Relaxed structures: Fm-3m Pt(110) on Pbam Pb3O4(100)

6 cells of Pt(110) on 2 of Pb3O4(100), with [1-1-1] along [001]; the film is strained by +2.5% and +0.9% in the plane and −1.7% along its normal. The learned potential PET-MAD placed the film on the substrate, for up to three pairs of terminations. DFT then relaxed up to 6 Å on each side of the interface, with the rest of the substrate held and the rest of the film rigid, and the same atoms of each slab alone.

The interface (O56Pb42Pt54), relaxed in r2SCAN+rVV10:
152
Lattice="6.878 0 0 0 9.8833 0 0 0 48" pbc="T T F"
O 1.724 1.006 6.588
O 5.163 1.006 6.588
O 0.002 8.006 6.619
O 3.441 8.006 6.619
Pb 0.003 0.054 7.505
Pb 3.442 0.054 7.505
Pb 1.721 3.101 7.638
Pb 5.16 3.101 7.638
Pb 1.721 6.942 7.6
Pb 5.16 6.942 7.6
O 0.003 1.98 8.639
O 3.442 1.98 8.639
O 1.72 8.987 8.682
O 5.159 8.987 8.682
O 1.72 4.048 9.881
O 5.159 4.048 9.881
O 3.436 6.847 9.969
O 6.875 6.847 9.969
Pb 1.723 1.833 10.965
Pb 5.162 1.833 10.965
Pb 0 4.949 10.996
Pb 3.439 4.949 10.996
Pb 1.717 8.053 10.999
Pb 5.156 8.053 10.999
O 0 3.029 11.998
O 3.439 3.029 11.998
O 1.72 5.833 12.096
O 5.159 5.833 12.096
O 1.72 0.891 13.284
O 5.159 0.891 13.284
O 0 7.971 13.381
O 3.439 7.971 13.381
Pb 1.72 3.094 14.339
Pb 5.159 3.094 14.339
Pb 0 0 14.392
Pb 3.439 0 14.392
Pb 1.72 6.789 14.445
Pb 5.159 6.789 14.445
O 0 1.912 15.402
O 3.439 1.912 15.402
O 1.72 8.992 15.5
O 5.159 8.992 15.5
O 1.72 4.051 16.688
O 5.159 4.051 16.688
O 0 6.854 16.785
O 3.439 6.854 16.785
Pb 1.72 1.848 17.743
Pb 5.159 1.848 17.743
Pb 0 4.942 17.796
Pb 3.439 4.942 17.796
Pb 1.72 8.036 17.849
Pb 5.159 8.036 17.849
O 0 3.029 18.806
O 3.439 3.029 18.806
O 1.72 5.833 18.904
O 5.159 5.833 18.904
O 1.72 0.891 20.092
O 5.159 0.891 20.092
O 0 7.971 20.189
O 3.439 7.971 20.189
Pb 1.72 3.094 21.147
Pb 5.159 3.094 21.147
Pb 0 0 21.2
Pb 3.439 0 21.2
Pb 1.72 6.789 21.253
Pb 5.159 6.789 21.253
O 0 1.912 22.211
O 3.439 1.912 22.211
O 1.72 8.992 22.308
O 5.159 8.992 22.308
O 1.72 4.051 23.496
O 5.159 4.051 23.496
O 0 6.854 23.593
O 3.439 6.854 23.593
Pb 1.717 1.846 24.365
Pb 5.148 1.863 24.614
Pb 3.45 4.943 24.609
Pb 6.868 4.945 24.596
Pb 1.718 8.018 24.636
Pb 5.149 7.979 24.764
O 0.044 3.019 25.575
O 3.378 3.043 25.634
O 1.718 5.795 25.716
O 5.167 5.785 25.75
O 1.71 0.93 26.758
O 5.191 0.89 26.815
O 3.479 7.969 26.906
O 0.032 7.841 27.05
Pb 1.683 3.138 27.611
Pb 3.457 0.057 27.803
Pb 0.047 9.841 27.831
Pb 1.811 6.722 28.04
Pb 5.174 3.24 28.309
Pb 5.199 6.805 28.349
O 0.045 1.85 28.882
O 3.346 2.047 28.865
O 1.865 9.015 28.989
O 5.181 9.068 28.983
Pt 2.702 2.978 30.706
Pt 4.93 4.66 30.685
Pt 0.256 6.378 30.666
Pt 2.489 8.045 30.746
Pt 0.376 1.473 30.859
Pt 4.848 9.618 30.899
Pt 0.382 3.957 31.93
Pt 2.615 5.535 31.871
Pt 4.853 7.131 31.943
Pt 4.962 2.268 32.023
Pt 0.261 8.822 32.033
Pt 2.611 0.594 32.07
Pt 0.35 1.448 33.428
Pt 2.655 3.124 33.381
Pt 4.949 4.746 33.416
Pt 0.327 6.383 33.409
Pt 2.618 8.003 33.403
Pt 4.91 9.701 33.455
Pt 0.365 3.925 34.743
Pt 2.64 5.573 34.726
Pt 2.629 0.643 34.796
Pt 4.934 2.3 34.783
Pt 4.917 7.226 34.753
Pt 0.341 8.857 34.784
Pt 0.341 1.463 36.15
Pt 2.633 3.11 36.15
Pt 4.926 4.757 36.15
Pt 0.341 6.404 36.15
Pt 2.633 8.052 36.15
Pt 4.926 9.699 36.15
Pt 2.635 0.641 37.485
Pt 4.928 2.289 37.485
Pt 0.342 3.936 37.485
Pt 2.635 5.583 37.485
Pt 4.928 7.23 37.485
Pt 0.342 8.877 37.485
Pt 0.345 1.466 38.828
Pt 2.637 3.113 38.828
Pt 4.93 4.76 38.828
Pt 0.345 6.407 38.828
Pt 2.637 8.055 38.828
Pt 4.93 9.702 38.828
Pt 2.641 0.639 40.337
Pt 4.934 2.286 40.337
Pt 0.348 3.933 40.337
Pt 2.641 5.58 40.337
Pt 4.934 7.228 40.337
Pt 0.348 8.875 40.337
Pt 0.349 1.462 41.448
Pt 2.642 3.109 41.448
Pt 4.935 4.756 41.448
Pt 0.349 6.404 41.448
Pt 2.642 8.051 41.448
Pt 4.935 9.698 41.448

The strained slab of Fm-3m Pt(110) alone (Pt54), relaxed in r2SCAN+rVV10:
54
Lattice="6.878 0 0 0 9.8833 0 0 0 24" pbc="T T F"
Pt 0.372 1.508 6.707
Pt 2.663 3.154 6.707
Pt 4.955 4.802 6.707
Pt 0.37 6.449 6.707
Pt 2.662 8.095 6.707
Pt 4.956 9.743 6.707
Pt 2.659 0.676 7.795
Pt 4.952 2.324 7.795
Pt 0.366 3.972 7.796
Pt 2.658 5.618 7.796
Pt 4.95 7.266 7.795
Pt 0.366 8.913 7.795
Pt 0.346 1.479 9.336
Pt 2.639 3.126 9.336
Pt 4.931 4.773 9.336
Pt 0.346 6.421 9.336
Pt 2.638 8.068 9.336
Pt 4.931 9.715 9.336
Pt 2.635 0.65 10.622
Pt 4.927 2.297 10.622
Pt 0.342 3.944 10.622
Pt 2.634 5.592 10.622
Pt 4.927 7.239 10.622
Pt 0.342 8.886 10.622
Pt 0.344 1.473 12.015
Pt 2.636 3.121 12.015
Pt 4.929 4.768 12.015
Pt 0.344 6.415 12.015
Pt 2.636 8.062 12.015
Pt 4.929 9.71 12.015
Pt 2.638 0.652 13.349
Pt 4.931 2.299 13.349
Pt 0.345 3.947 13.349
Pt 2.638 5.594 13.349
Pt 4.931 7.241 13.349
Pt 0.345 8.888 13.349
Pt 0.348 1.477 14.692
Pt 2.64 3.124 14.692
Pt 4.933 4.771 14.692
Pt 0.348 6.418 14.692
Pt 2.64 8.066 14.692
Pt 4.933 9.713 14.692
Pt 2.644 0.649 16.201
Pt 4.937 2.297 16.201
Pt 0.351 3.944 16.201
Pt 2.644 5.591 16.201
Pt 4.937 7.238 16.201
Pt 0.351 8.885 16.201
Pt 0.352 1.473 17.312
Pt 2.645 3.12 17.312
Pt 4.938 4.767 17.312
Pt 0.352 6.414 17.312
Pt 2.645 8.062 17.312
Pt 4.938 9.709 17.312
